Relaxed crystal structures

K3Mn2O8 (R-3m), relaxed in PBEsol:
{"group": "R-3m", "cell": {"a": 5.711, "c": 21.146}, "sites": [["K", "3a", 0, 0, 0], ["K", "6c", 0, 0, 0.204], ["Mn", "6c", 0, 0, 0.4077], ["O", "6c", 0, 0, 0.3315], ["O", "18h", 0.1543, 0.8457, 0.5663]]}

K2V3O8 (P21212), relaxed in HSE06:
{"group": "P2_12_12", "cell": {"a": 9.038, "b": 8.467, "c": 5.691}, "sites": [["K", "4c", 0.3629, 0.8007, 0.0141], ["V", "2a", 0, 0, 0.379], ["V", "4c", 0.1349, 0.632, 0.4758], ["O", "2b", 0, 0.5, 0.6021], ["O", "4c", 0.1419, 0.6066, 0.1934], ["O", "4c", 0.3016, 0.6013, 0.5978], ["O", "4c", 0.0789, 0.8202, 0.5355], ["O", "2a", 0, 0, 0.0983]]}

Ca3V2O8 (P21/c), relaxed in HSE06:
{"group": "P2_1/c", "cell": {"a": 6.69, "b": 6.242, "c": 10.06, "beta": 90.29}, "sites": [["Ca", "2a", 0, 0, 0], ["Ca", "4e", 0.1857, 0.9243, 0.6521], ["V", "4e", 0.2629, 0.9728, 0.3556], ["O", "4e", 0.4916, 0.031, 0.3082], ["O", "4e", 0.0953, 0.9371, 0.2231], ["O", "4e", 0.2514, 0.744, 0.4457], ["O", "4e", 0.157, 0.1592, 0.4588]]}

Zn3(PO4)2 (R-3m), relaxed in PBEsol:
{"group": "R-3m", "cell": {"a": 5.856, "c": 13.032}, "sites": [["Zn", "9d", 0.5, 0, 0.5], ["P", "6c", 0, 0, 0.3792], ["O", "6c", 0, 0, 0.2547], ["O", "18h", 0.1463, 0.8537, 0.5875]]}

Zn3(PO4)2 (C2/c), relaxed in HSE06:
{"group": "C2/c", "cell": {"a": 8.557, "b": 5.609, "c": 16.197, "beta": 107.56}, "sites": [["Zn", "4e", 0, 0.0453, 0.25], ["Zn", "8f", -0.0046, 0.8139, 0.0648], ["P", "8f", 0.6893, 0.8054, 0.1281], ["O", "8f", 0.8806, 0.8272, 0.1526], ["O", "8f", 0.1315, 0.106, 0.0575], ["O", "8f", 0.1218, 0.5381, 0.0863], ["O", "8f", 0.1446, 0.2361, 0.2079]]}

Ca3V2O8 (C2/c), relaxed in HSE06:
{"group": "C2/c", "cell": {"a": 9.724, "b": 5.41, "c": 12.984, "beta": 104.55}, "sites": [["Ca", "4e", 0, 0.2011, 0.25], ["Ca", "8f", 0.1002, 0.2505, 0.5487], ["V", "8f", 0.2015, 0.2451, 0.8584], ["O", "8f", 0.1199, 0.3216, 0.1039], ["O", "8f", 0.111, 0.9603, 0.4163], ["O", "8f", 0.1431, 0.1829, 0.7291], ["O", "8f", 0.1631, 0.4601, 0.3894]]}

Zn3(PO4)2 (C2/c), relaxed in PBEsol:
{"group": "C2/c", "cell": {"a": 8.224, "b": 5.615, "c": 15.215, "beta": 104.81}, "sites": [["Zn", "4e", 0, 0.2463, 0.25], ["Zn", "8f", 0.2246, 0.0528, 0.933], ["P", "8f", 0.1636, 0.071, 0.6283], ["O", "8f", 0.004, 0.0265, 0.3531], ["O", "8f", 0.1238, 0.3095, 0.5787], ["O", "8f", 0.2038, 0.4233, 0.2811], ["O", "8f", 0.2163, 0.109, 0.0616]]}

Ca3V2O8 (P21/c), relaxed in HSE06:
{"group": "P2_1/n", "cell": {"a": 8.511, "b": 9.439, "c": 5.689, "beta": 93.52}, "sites": [["Ca", "4e", 0.6186, 0.1439, 0.0933], ["Ca", "2d", 0, 0, 0.5], ["V", "4e", 0.2068, 0.1922, 0.0413], ["O", "4e", 0.0779, 0.145, 0.8177], ["O", "4e", 0.121, 0.1928, 0.304], ["O", "4e", 0.2672, 0.3549, 0.9568], ["O", "4e", 0.362, 0.0775, 0.0562]]}

Ca3V2O8 (P21/c), relaxed in PBEsol:
{"group": "P2_1/n", "cell": {"a": 8.435, "b": 9.361, "c": 5.683, "beta": 93.53}, "sites": [["Ca", "4e", 0.6196, 0.1433, 0.0963], ["Ca", "2d", 0, 0, 0.5], ["V", "4e", 0.2056, 0.193, 0.0439], ["O", "4e", 0.0754, 0.1449, 0.8173], ["O", "4e", 0.1174, 0.1937, 0.3079], ["O", "4e", 0.2665, 0.3582, 0.9578], ["O", "4e", 0.3631, 0.0766, 0.0609]]}

Ca3Cr2O8 (C2/c), relaxed in PBEsol:
{"group": "C2/c", "cell": {"a": 9.574, "b": 5.334, "c": 12.902, "beta": 104.21}, "sites": [["Ca", "4e", 0, 0.1954, 0.25], ["Ca", "8f", 0.1004, 0.2503, 0.5498], ["Cr", "8f", 0.2028, 0.247, 0.8581], ["O", "8f", 0.1166, 0.3192, 0.1031], ["O", "8f", 0.1104, 0.9612, 0.4165], ["O", "8f", 0.1452, 0.1752, 0.7286], ["O", "8f", 0.1624, 0.4584, 0.3913]]}

Ca3Cr2O8 (C2/c), relaxed in HSE06:
{"group": "C2/c", "cell": {"a": 9.677, "b": 5.357, "c": 12.978, "beta": 103.65}, "sites": [["Ca", "4e", 0, 0.2004, 0.25], ["Ca", "8f", 0.1006, 0.2483, 0.5507], ["Cr", "8f", 0.2009, 0.2439, 0.8576], ["O", "8f", 0.1217, 0.3246, 0.1062], ["O", "8f", 0.1076, 0.9587, 0.4163], ["O", "8f", 0.1466, 0.1675, 0.7313], ["O", "8f", 0.1627, 0.4649, 0.3913]]}
